Relaxed surfaces of GeMo3W25As (P4mm)

Miller indices refer to the conventional cell with roughly a = 3.2 Å, c = 47.0 Å. A slab's termination, or an adsorbate's site, needn't be the most stable one. Unless it was free, the lattice is the bulk crystal's, which may come from another functional.

A (106) slab (4 As, 4 Ge, 12 Mo and 100 W atoms), relaxed in r2SCAN with the first 45 atoms held:
120
Lattice="3.1795 0 0 0 50.6804 0 0 0 26.3176" pbc="T T F"
W 0 28.457 10.988
Mo 0 45.561 11.073
W 1.59 16.412 11.242
Mo 1.59 50.04 11.177
W 1.59 33.453 11.302
W 0 4.354 11.491
W 0 21.402 11.553
W 0 38.447 11.615
W 1.59 9.358 11.808
W 1.59 26.395 11.866
Mo 1.59 43.372 11.9
W 0 14.347 12.118
W 0 31.389 12.179
Ge 0 48.263 12.171
W 1.59 2.303 12.373
W 1.59 19.339 12.431
W 1.59 36.383 12.492
W 0 7.286 12.682
W 0 24.332 12.744
W 0 41.379 12.806
W 1.59 12.286 12.997
As 1.59 46.057 12.991
W 1.59 29.325 13.056
W 0 0.266 13.261
W 0 17.276 13.309
W 0 34.319 13.369
W 1.59 5.23 13.562
W 1.59 22.268 13.621
W 1.59 39.31 13.681
W 0 10.218 13.873
W 0 27.261 13.934
Mo 0 44.364 14.019
Mo 1.59 48.843 14.123
W 1.59 15.215 14.187
W 1.59 32.256 14.247
W 0 3.157 14.436
W 0 20.206 14.499
W 0 37.25 14.56
W 1.59 8.161 14.753
W 1.59 25.198 14.811
Mo 1.59 42.175 14.845
W 0 13.15 15.064
W 0 30.192 15.124
Ge 0 47.066 15.117
W 1.59 1.107 15.319
W 0 2.699 7.554
W 0 19.58 7.643
W 0 36.621 7.697
W 1.59 7.584 7.876
W 1.59 24.582 7.929
W 1.59 41.645 8.011
Mo 1.59 0.853 8.215
W 0 12.533 8.183
W 0 29.575 8.234
Mo 0 46.401 8.289
W 1.59 17.648 8.373
W 1.59 34.694 8.432
W 0 5.654 8.573
W 0 22.669 8.631
W 0 39.692 8.695
W 1.59 10.616 8.882
W 1.59 27.652 8.934
Mo 1.59 44.573 8.956
Ge 0 49.541 8.966
W 0 15.578 9.207
W 0 32.621 9.268
W 1.59 3.586 9.447
W 1.59 20.544 9.472
W 1.59 37.589 9.532
W 0 8.519 9.731
W 0 25.544 9.784
W 0 42.555 9.868
W 1.59 13.503 10.034
As 1.59 47.405 9.957
W 1.59 30.543 10.087
W 0 1.452 10.3
W 0 18.47 10.404
W 0 35.515 10.462
W 1.59 6.45 10.64
W 1.59 23.461 10.693
W 1.59 40.501 10.75
W 0 11.415 10.95
W 1.59 18.149 15.357
W 1.59 35.182 15.417
W 0 6.099 15.607
W 0 23.14 15.671
W 0 40.177 15.739
W 1.59 11.092 15.902
W 1.59 28.131 15.961
As 1.59 44.882 16.068
W 0 16.062 16.272
W 0 33.091 16.329
W 0 49.69 16.268
W 1.59 4.021 16.525
W 1.59 21.058 16.58
W 1.59 38.068 16.613
W 0 9.018 16.833
W 0 26.056 16.892
Mo 0 43.14 16.991
Mo 1.59 47.551 17.029
W 1.59 13.985 17.099
W 1.59 31.021 17.161
W 0 1.892 17.35
W 0 18.952 17.421
W 0 35.959 17.489
W 1.59 6.897 17.677
W 1.59 23.934 17.733
Mo 1.59 40.831 17.811
W 0 11.914 17.932
W 0 28.951 17.992
W 1.59 17.033 18.122
W 1.59 50.66 18.075
W 1.59 34.053 18.188
Ge 0 45.758 18.159
W 0 4.987 18.372
W 0 22.019 18.435
W 0 38.933 18.485
W 1.59 9.984 18.663
W 1.59 27.02 18.722
As 1.59 43.036 19.072

A (103) slab (4 As, 4 Ge, 12 Mo and 100 W atoms), relaxed in r2SCAN with the first 48 atoms held:
120
Lattice="3.1795 0 0 0 47.912 0 0 0 26.6408" pbc="T T F"
Mo 1.59 0.272 11.099
W 0 8.34 11.116
W 1.59 16.41 11.133
W 0 24.472 11.149
W 1.59 32.538 11.165
W 0 40.605 11.182
W 1.59 3.386 11.732
W 0 11.441 11.746
W 1.59 19.507 11.762
W 0 27.57 11.778
W 1.59 35.637 11.795
Mo 0 43.762 11.823
W 1.59 6.482 12.361
W 0 14.543 12.376
W 1.59 22.605 12.392
W 0 30.67 12.408
W 1.59 38.733 12.424
Ge 0 46.621 12.404
W 0 1.547 12.98
W 1.59 9.582 12.99
W 0 17.641 13.005
W 1.59 25.704 13.021
W 0 33.77 13.037
Mo 1.59 41.764 13.039
W 0 4.606 13.602
W 1.59 12.679 13.62
W 0 20.74 13.635
As 1.59 44.604 13.616
W 1.59 28.804 13.651
W 0 36.871 13.667
W 0 7.707 14.232
W 1.59 15.777 14.249
Mo 1.59 47.551 14.215
W 0 23.839 14.264
W 1.59 31.905 14.281
W 0 39.972 14.297
W 1.59 2.753 14.847
W 0 10.808 14.862
W 1.59 18.874 14.878
W 0 26.937 14.894
W 1.59 35.004 14.91
Mo 0 43.129 14.939
W 1.59 5.849 15.476
W 0 13.91 15.492
W 1.59 21.973 15.507
W 0 30.037 15.524
W 1.59 38.1 15.539
Ge 0 45.988 15.519
As 1.59 45.905 7.178
W 0 5.772 7.572
W 1.59 13.856 7.596
W 0 21.921 7.612
W 1.59 29.983 7.628
W 0 38.064 7.647
Mo 1.59 1.165 8.087
W 0 8.968 8.188
W 1.59 17.04 8.198
W 0 25.106 8.214
W 1.59 33.174 8.228
W 0 41.224 8.255
W 1.59 4.035 8.608
W 0 12.117 8.63
W 1.59 20.181 8.644
W 0 28.247 8.661
W 1.59 36.308 8.684
Mo 0 44.537 8.679
Ge 0 47.299 9.018
W 1.59 7.12 9.209
W 0 15.19 9.228
W 1.59 23.254 9.244
W 0 31.321 9.259
W 1.59 39.383 9.296
W 1.59 10.206 9.842
Mo 1.59 42.443 9.816
W 0 2.161 9.864
W 0 18.275 9.86
W 1.59 26.338 9.876
W 0 34.406 9.892
As 1.59 45.313 10.431
W 0 5.228 10.508
W 1.59 13.297 10.523
W 0 21.362 10.538
W 1.59 29.426 10.554
W 0 37.49 10.57
W 0 0.91 16.075
W 1.59 8.957 16.086
W 0 17.019 16.103
W 1.59 25.082 16.118
W 0 33.147 16.134
Mo 1.59 41.193 16.14
W 0 3.97 16.748
W 1.59 12.043 16.764
W 0 20.106 16.78
W 1.59 28.169 16.794
W 0 36.235 16.811
As 1.59 44.057 16.954
W 0 7.058 17.38
W 1.59 15.127 17.397
W 0 23.19 17.412
W 1.59 31.251 17.428
W 0 39.306 17.448
Mo 1.59 46.895 17.381
W 1.59 2.05 17.984
W 0 10.135 17.98
W 1.59 18.2 17.997
W 0 26.263 18.012
W 1.59 34.318 18.029
Mo 0 42.312 18.028
W 1.59 5.219 18.413
W 0 13.273 18.426
W 1.59 21.337 18.442
W 0 29.399 18.457
W 1.59 37.474 18.481
W 0 0.304 18.994
W 1.59 8.396 19.012
W 0 16.461 19.029
W 1.59 24.524 19.044
Ge 0 45.336 18.972
W 0 32.586 19.062
Mo 1.59 40.567 19.096

A (102) slab (4 As, 4 Ge, 12 Mo and 100 W atoms), relaxed in r2SCAN with the first 44 atoms held:
120
Lattice="3.1795 0 0 0 47.3816 0 0 0 27.1885" pbc="T T F"
Ge 0 46.076 11.345
W 0 23.892 11.549
W 1.59 35.076 11.459
W 1.59 12.715 11.639
W 0 1.564 11.733
W 1.59 38.207 11.883
W 0 27.025 11.973
W 1.59 15.847 12.063
W 0 4.657 12.152
Mo 1.59 41.271 12.298
W 0 30.16 12.398
W 1.59 18.978 12.487
W 0 7.793 12.577
As 1.59 44.143 12.687
W 0 33.295 12.822
W 1.59 22.112 12.912
W 0 10.929 13.002
Mo 1.59 47.123 13.091
W 0 36.43 13.247
W 1.59 25.245 13.336
W 0 14.065 13.426
W 1.59 2.89 13.517
W 0 39.566 13.671
W 1.59 28.38 13.761
W 1.59 6.021 13.941
W 0 17.199 13.851
Mo 0 42.759 14.104
W 1.59 31.515 14.185
W 0 20.332 14.275
W 1.59 9.156 14.366
Ge 0 45.649 14.495
W 1.59 34.65 14.61
W 0 23.466 14.699
W 1.59 12.288 14.79
W 0 1.138 14.884
W 1.59 37.78 15.034
W 0 26.598 15.124
W 1.59 15.421 15.214
W 0 4.231 15.303
Mo 1.59 40.844 15.449
W 0 29.734 15.548
W 1.59 18.552 15.638
W 0 7.366 15.728
As 1.59 43.716 15.838
W 0 40.466 7.625
W 1.59 29.197 7.684
W 0 18.016 7.772
Ge 0 46.717 7.785
W 1.59 6.831 7.862
Mo 0 43.486 7.919
W 1.59 32.297 8.072
W 0 21.114 8.16
W 1.59 9.937 8.255
W 1.59 35.507 8.484
W 0 24.322 8.576
W 0 1.912 8.739
W 1.59 13.144 8.668
W 0 27.507 8.824
W 1.59 38.717 8.754
W 1.59 16.328 8.913
W 0 5.13 9.007
Mo 1.59 41.801 9.148
W 1.59 19.42 9.347
W 0 30.602 9.257
As 1.59 44.802 9.307
W 0 8.234 9.434
W 0 33.731 9.635
W 1.59 22.545 9.725
W 0 11.363 9.816
Mo 1.59 0.182 9.879
W 0 36.86 10.058
W 0 14.49 10.243
W 1.59 25.67 10.152
W 1.59 3.316 10.318
W 0 39.989 10.543
W 1.59 28.792 10.636
W 0 17.611 10.725
W 1.59 6.43 10.813
Mo 0 43.214 10.933
W 1.59 31.938 11.094
W 0 20.754 11.185
W 1.59 9.573 11.275
W 0 32.868 15.913
W 1.59 21.69 16.002
W 0 10.509 16.093
Mo 1.59 46.661 16.257
W 0 36.003 16.37
W 1.59 24.833 16.462
W 0 13.655 16.551
W 1.59 2.481 16.654
W 0 39.115 16.834
W 1.59 27.954 16.943
W 0 16.775 17.035
W 1.59 5.587 17.142
Mo 0 42.286 17.29
W 1.59 31.078 17.369
W 0 19.9 17.462
W 1.59 8.714 17.556
W 0 23.025 17.84
W 1.59 34.201 17.753
W 0 0.682 17.946
W 1.59 11.844 17.928
Ge 0 45.107 17.996
W 1.59 37.286 18.174
W 0 26.118 18.274
W 0 3.749 18.424
W 1.59 14.938 18.364
W 0 29.294 18.522
Mo 1.59 40.29 18.489
W 1.59 18.123 18.611
W 0 6.93 18.71
W 0 32.492 18.933
W 1.59 21.329 19.027
W 0 10.158 19.116
W 0 35.594 19.334
As 1.59 42.688 19.321
W 1.59 24.428 19.414
Mo 1.59 46.686 19.436
W 0 13.246 19.503
W 1.59 1.93 19.629

A (107) slab (4 As, 4 Ge, 12 Mo and 100 W atoms), relaxed in r2SCAN with the first 44 atoms held:
120
Lattice="3.1795 0 0 0 51.9608 0 0 0 26.0926" pbc="T T F"
W 0 11.269 11.001
W 1.59 37.466 11.104
W 0 4.188 11.163
W 1.59 30.392 11.269
W 0 49.107 11.344
W 1.59 23.312 11.432
W 1.59 16.236 11.596
Mo 0 42.493 11.727
W 1.59 9.162 11.762
W 1.59 2.086 11.926
W 0 35.36 11.865
W 0 28.281 12.028
Mo 1.59 46.958 12.085
W 0 21.203 12.192
W 0 14.126 12.356
Mo 1.59 40.26 12.429
W 0 7.048 12.519
W 1.59 33.25 12.624
W 0 51.928 12.681
W 1.59 26.171 12.787
W 1.59 19.093 12.951
Ge 0 45.128 12.977
W 1.59 12.019 13.116
W 0 38.219 13.22
W 1.59 4.945 13.281
W 0 31.139 13.383
W 1.59 49.83 13.446
W 0 24.06 13.546
W 0 16.984 13.71
As 1.59 42.879 13.67
W 0 9.907 13.875
W 0 2.826 14.036
W 1.59 36.104 13.977
W 1.59 29.03 14.142
W 0 47.745 14.217
W 1.59 21.951 14.305
W 1.59 14.874 14.469
W 1.59 7.8 14.635
Mo 0 41.131 14.6
W 0 33.998 14.738
W 1.59 0.724 14.799
W 0 26.919 14.901
Mo 1.59 45.597 14.958
W 0 19.841 15.065
W 1.59 14.639 7.588
W 1.59 7.568 7.75
W 0 40.861 7.702
As 1.59 45.817 7.827
W 1.59 0.515 7.906
W 0 33.757 7.85
W 0 26.671 8.011
W 0 12.668 8.209
W 0 19.609 8.154
W 1.59 38.855 8.34
W 0 5.596 8.369
W 1.59 31.79 8.476
W 0 50.517 8.533
W 1.59 24.711 8.64
W 1.59 17.664 8.752
W 1.59 10.568 8.924
Mo 0 44.039 8.868
W 0 36.754 9.026
W 1.59 3.503 9.089
W 0 29.688 9.195
Mo 1.59 48.441 9.207
W 0 22.594 9.357
W 0 15.497 9.466
Mo 1.59 41.689 9.462
W 0 8.426 9.63
W 1.59 34.621 9.734
W 0 1.357 9.797
W 1.59 27.544 9.892
Ge 0 46.543 9.929
W 1.59 20.477 10.06
W 1.59 13.376 10.283
W 1.59 6.298 10.447
W 0 39.578 10.38
W 0 32.493 10.553
W 1.59 51.2 10.607
W 0 25.413 10.714
As 1.59 44.317 10.756
W 0 18.336 10.854
W 0 12.775 15.212
Mo 1.59 38.941 15.305
W 0 5.695 15.353
W 1.59 31.897 15.458
W 0 50.561 15.518
W 1.59 24.816 15.619
W 1.59 17.734 15.783
Ge 0 43.703 15.836
W 1.59 10.634 16.007
W 0 36.816 16.105
W 1.59 3.564 16.175
W 0 29.766 16.28
W 1.59 48.435 16.338
W 0 22.687 16.44
W 0 15.615 16.6
W 0 8.514 16.71
As 1.59 41.498 16.737
W 1.59 34.724 16.822
W 0 1.408 16.877
W 1.59 27.621 16.975
W 1.59 20.542 17.14
W 0 46.326 17.085
W 1.59 13.446 17.315
W 1.59 6.397 17.427
Mo 0 39.57 17.393
W 0 32.594 17.528
W 1.59 51.274 17.596
W 0 25.518 17.695
Mo 1.59 44.204 17.733
W 0 11.502 17.913
W 0 18.443 17.858
Mo 1.59 37.575 18.011
W 0 4.434 18.053
W 1.59 30.637 18.163
W 0 49.278 18.214
W 1.59 23.552 18.32
W 1.59 16.472 18.478
Ge 0 42.287 18.821
